Relaxed structures: Fm-3m Cu(111) on P212121 BaGeO3(001)

15 cells of Cu(111) on 3 of BaGeO3(001), with [01-1] along [110]; the film is strained by −1.7% and −3.5% in the plane and +1.7% along its normal. The learned potential PET-MAD placed the film on the substrate, for up to three pairs of terminations. DFT then relaxed up to 6 Å on each side of the interface, with the rest of the substrate held and the rest of the film rigid, and the same atoms of each slab alone.

The interface (Ba18Cu90Ge18O54), relaxed in r2SCAN+rVV10:
180
Lattice="4.5937 5.7 0 -9.1875 5.7 0 0 0 43.2" pbc="T T F"
O -8.109 5.239 6.699
O -3.515 5.239 6.699
O 1.078 5.239 6.699
Ba -1.291 1.008 7.103
Ba -5.884 6.708 7.103
Ba -1.291 6.708 7.103
O -3.519 2.298 7.631
O 1.075 2.298 7.631
O -3.519 7.998 7.631
Ge -3.809 3.985 7.814
Ge 0.784 3.985 7.814
Ge -3.809 9.685 7.814
O -5.606 4.011 8.153
O -1.013 4.011 8.153
O -5.606 9.711 8.153
O -3.312 4.425 9.514
O 1.281 4.425 9.514
O -3.312 10.125 9.514
Ge -6.128 4.561 9.782
Ge -1.535 4.561 9.782
Ge 3.059 4.561 9.782
O -5.834 6.267 9.866
O -1.24 6.267 9.866
O 3.354 6.267 9.866
Ba 0.997 1.796 10.587
Ba -3.597 7.497 10.587
Ba 0.997 7.497 10.587
O -1.189 3.496 11.086
O -5.782 9.196 11.086
O -1.189 9.196 11.086
O -8.018 6.344 12.96
O -3.424 6.344 12.96
O 1.17 6.344 12.96
Ba -5.634 4.665 13.437
Ba -1.04 4.665 13.437
Ba 3.554 4.665 13.437
O -3.398 3.449 14.091
O 1.196 3.449 14.091
O -3.398 9.149 14.091
Ge -7.7 7.454 14.24
Ge -3.106 7.454 14.24
Ge 1.488 7.454 14.24
O -1.322 1.648 14.558
O -5.915 7.348 14.558
O -1.322 7.348 14.558
O -8.212 6.902 15.882
O -3.618 6.902 15.882
O 0.975 6.902 15.882
Ge -0.809 1.097 16.2
Ge -5.403 6.797 16.2
Ge -0.809 6.797 16.2
O -5.695 5.101 16.349
O -1.101 5.101 16.349
O 3.493 5.101 16.349
Ba -3.337 3.885 17.003
Ba 1.257 3.885 17.003
Ba -3.337 9.585 17.003
O -1.127 2.206 17.479
O -5.721 7.906 17.479
O -1.127 7.906 17.479
O -3.512 5.03 19.375
O 1.07 5.023 19.368
O -3.538 10.724 19.372
Ba -1.298 0.984 19.803
Ba -5.878 6.699 19.819
Ba -1.289 6.679 19.82
O -3.537 2.223 20.451
O 1.067 2.223 20.451
O -3.502 7.928 20.48
Ge -3.827 3.911 20.643
Ge 0.75 3.907 20.637
Ge -3.828 9.612 20.651
O -5.604 4 20.975
O -1.021 3.975 20.982
O -5.601 9.626 21.01
O -3.309 4.414 22.298
O 1.277 4.441 22.277
O -3.302 10.175 22.283
O 3.345 6.288 22.549
Ge -1.527 4.527 22.638
Ge -6.111 4.588 22.609
Ge 3.055 4.593 22.606
O -5.813 6.284 22.633
O -1.252 6.227 22.666
Ba 0.996 1.726 23.256
Ba 0.989 7.426 23.272
Ba -3.575 7.459 23.288
O -1.19 3.323 23.827
O -1.213 9.112 23.833
O -5.823 9.257 23.95
Cu 2.934 4.388 25.84
Cu -1.362 9.361 25.845
Cu -1.082 2.949 25.889
Cu 0.493 4.82 26.205
Cu -1.997 5.219 26.216
Cu -4.43 5.567 26.238
Cu -6.894 5.95 26.232
Cu -3.805 9.758 26.231
Cu -0.16 0.623 26.252
Cu 1.374 2.521 26.323
Cu -3.513 3.297 26.285
Cu 2.015 6.69 26.274
Cu -0.446 7.07 26.298
Cu -2.896 7.465 26.344
Cu -5.351 7.816 26.277
Cu -0.863 4.312 28.23
Cu -5.167 9.278 28.249
Cu 0.016 2.058 28.279
Cu -2.385 2.43 28.272
Cu 1.603 3.958 28.258
Cu -3.314 4.71 28.311
Cu -5.77 5.071 28.253
Cu -8.223 5.471 28.31
Cu 3.115 5.82 28.28
Cu 0.665 6.223 28.331
Cu -6.69 7.36 28.336
Cu -0.28 8.524 28.27
Cu -2.692 8.905 28.271
Cu -1.78 6.595 28.352
Cu -4.247 6.986 28.351
Cu -1.257 1.537 30.369
Cu 0.284 3.444 30.357
Cu -2.165 3.82 30.366
Cu -4.62 4.202 30.372
Cu -7.07 4.583 30.369
Cu 1.813 5.339 30.375
Cu -0.637 5.712 30.387
Cu -3.091 6.1 30.395
Cu -5.546 6.475 30.389
Cu -7.999 6.866 30.377
Cu 0.892 7.63 30.365
Cu -1.56 8.006 30.383
Cu -4.006 8.392 30.371
Cu -6.457 8.766 30.374
Cu -4.928 10.659 30.375
Cu -0.142 0.679 32.455
Cu 1.389 2.579 32.455
Cu -1.061 2.959 32.455
Cu -3.51 3.339 32.455
Cu -5.96 3.719 32.455
Cu 2.921 4.479 32.455
Cu 0.471 4.859 32.455
Cu -1.979 5.239 32.455
Cu -4.429 5.619 32.455
Cu -6.879 5.999 32.455
Cu 2.002 6.759 32.455
Cu -0.448 7.139 32.455
Cu -2.898 7.519 32.455
Cu -5.348 7.899 32.455
Cu -3.817 9.799 32.455
Cu 0.054 2.078 34.515
Cu -2.396 2.458 34.515
Cu 1.585 3.978 34.515
Cu -0.865 4.358 34.515
Cu -3.315 4.738 34.515
Cu -5.765 5.118 34.515
Cu -8.215 5.498 34.515
Cu 3.117 5.878 34.515
Cu 0.667 6.258 34.515
Cu -1.783 6.638 34.515
Cu -4.233 7.018 34.515
Cu -6.683 7.398 34.515
Cu -0.252 8.538 34.515
Cu -2.702 8.918 34.515
Cu -5.152 9.298 34.515
Cu -1.276 1.584 36.58
Cu 0.255 3.484 36.58
Cu -2.195 3.864 36.58
Cu -4.645 4.244 36.58
Cu -7.095 4.624 36.58
Cu 1.786 5.384 36.58
Cu -0.664 5.764 36.58
Cu -3.114 6.144 36.58
Cu -5.564 6.524 36.58
Cu -8.014 6.904 36.58
Cu 0.867 7.664 36.58
Cu -1.583 8.044 36.58
Cu -4.033 8.424 36.58
Cu -6.483 8.804 36.58
Cu -4.951 10.704 36.58

The strained slab of Fm-3m Cu(111) alone (Cu90), relaxed in r2SCAN+rVV10:
90
Lattice="4.5937 5.7 0 -9.1875 5.7 0 0 0 24" pbc="T T F"
Cu -0.15 0.647 6.788
Cu 1.382 2.547 6.789
Cu -1.068 2.927 6.789
Cu -3.518 3.307 6.788
Cu 2.913 4.447 6.788
Cu 0.463 4.827 6.788
Cu -1.987 5.207 6.788
Cu -4.437 5.587 6.788
Cu -6.887 5.967 6.788
Cu 1.994 6.727 6.788
Cu -0.456 7.107 6.788
Cu -2.906 7.487 6.789
Cu -5.356 7.867 6.788
Cu -1.374 9.387 6.788
Cu -3.824 9.767 6.788
Cu 0.04 2.062 8.867
Cu -2.409 2.442 8.866
Cu 1.572 3.962 8.866
Cu -0.878 4.342 8.867
Cu -3.328 4.722 8.866
Cu -5.778 5.102 8.866
Cu -8.228 5.482 8.866
Cu 3.103 5.862 8.866
Cu 0.653 6.242 8.866
Cu -1.797 6.622 8.867
Cu -4.247 7.002 8.866
Cu -6.697 7.382 8.867
Cu -0.266 8.522 8.866
Cu -2.716 8.902 8.866
Cu -5.166 9.282 8.866
Cu -1.266 1.557 10.954
Cu 0.265 3.457 10.954
Cu -2.185 3.837 10.954
Cu -4.635 4.217 10.954
Cu -7.085 4.597 10.954
Cu 1.797 5.357 10.954
Cu -0.654 5.737 10.954
Cu -3.103 6.117 10.954
Cu -5.553 6.497 10.954
Cu -8.003 6.877 10.954
Cu 0.878 7.637 10.954
Cu -1.572 8.017 10.954
Cu -4.022 8.397 10.954
Cu -6.472 8.777 10.954
Cu -4.941 10.677 10.954
Cu -0.163 0.693 13.034
Cu 1.368 2.593 13.034
Cu -1.082 2.973 13.034
Cu -3.532 3.353 13.034
Cu -5.982 3.733 13.034
Cu 2.899 4.493 13.034
Cu 0.449 4.873 13.034
Cu -2.001 5.253 13.034
Cu -4.451 5.633 13.034
Cu -6.901 6.013 13.034
Cu 1.981 6.773 13.034
Cu -0.469 7.153 13.034
Cu -2.919 7.533 13.034
Cu -5.369 7.913 13.034
Cu -3.838 9.813 13.034
Cu 0.033 2.091 15.094
Cu -2.417 2.471 15.094
Cu 1.564 3.991 15.094
Cu -0.886 4.371 15.094
Cu -3.336 4.751 15.094
Cu -5.786 5.131 15.094
Cu -8.236 5.511 15.094
Cu 3.095 5.891 15.094
Cu 0.645 6.271 15.094
Cu -1.805 6.651 15.094
Cu -4.255 7.031 15.094
Cu -6.705 7.411 15.094
Cu -0.274 8.551 15.094
Cu -2.724 8.931 15.094
Cu -5.174 9.311 15.094
Cu -1.298 1.597 17.158
Cu 0.233 3.498 17.158
Cu -2.217 3.877 17.158
Cu -4.667 4.258 17.158
Cu -7.117 4.637 17.158
Cu 1.765 5.398 17.158
Cu -0.685 5.777 17.158
Cu -3.135 6.157 17.158
Cu -5.585 6.537 17.158
Cu -8.035 6.918 17.158
Cu 0.846 7.678 17.158
Cu -1.604 8.058 17.158
Cu -4.054 8.438 17.158
Cu -6.504 8.818 17.158
Cu -4.973 10.718 17.158
